Relaxed surfaces of TiNb4C4 (C2/m)

Miller indices refer to the conventional cell with roughly a = 10.4 Å, b = 3.1 Å, c = 7.7 Å, beta = 119.5°. A slab's termination, or an adsorbate's site, needn't be the most stable one. Unless it was free, the lattice is the bulk crystal's, which may come from another functional.

A (31-2) slab with O added as an adsorbate (C16Nb16OTi4), relaxed in RPBE with the first 18 atoms held:
37
Lattice="7.0137 0 0 -0.0408 7.0595 0 0 0 21.6223" pbc="T T F"
C 2.097 0.709 6.143
C 3.502 3.509 6.129
C 0.665 4.9 6.123
C 4.883 6.355 6.129
Nb 4.109 1.348 6.341
Nb 1.476 2.875 6.337
Nb 5.515 4.323 6.328
Ti 2.787 5.613 6.325
Nb 0.047 6.915 6.32
C 4.193 1.361 8.443
C 1.411 2.79 8.45
C 2.771 5.634 8.436
Nb 4.857 6.342 8.384
C -0.013 7.056 8.421
Ti 2.116 0.675 8.495
Nb 6.342 2.047 8.523
Nb 3.467 3.493 8.488
Nb 0.728 4.96 8.468
Nb 4.194 1.425 10.615
Ti 1.392 2.813 10.624
Nb -0.017 7.041 10.633
C 2.094 0.692 10.674
C 6.332 2.132 10.674
C 3.482 3.484 10.71
Nb 5.621 4.223 10.715
C 0.694 4.911 10.686
Nb 2.741 5.59 10.653
Nb 2.065 0.603 12.767
Nb 6.401 2.142 12.761
Nb 3.436 3.616 12.789
Ti 0.676 4.942 12.78
Nb 4.942 6.271 12.768
C 1.375 2.795 12.948
O 4.187 1.391 13.022
C 5.607 4.222 12.96
C 2.785 5.616 13
C -0.01 7.037 12.983
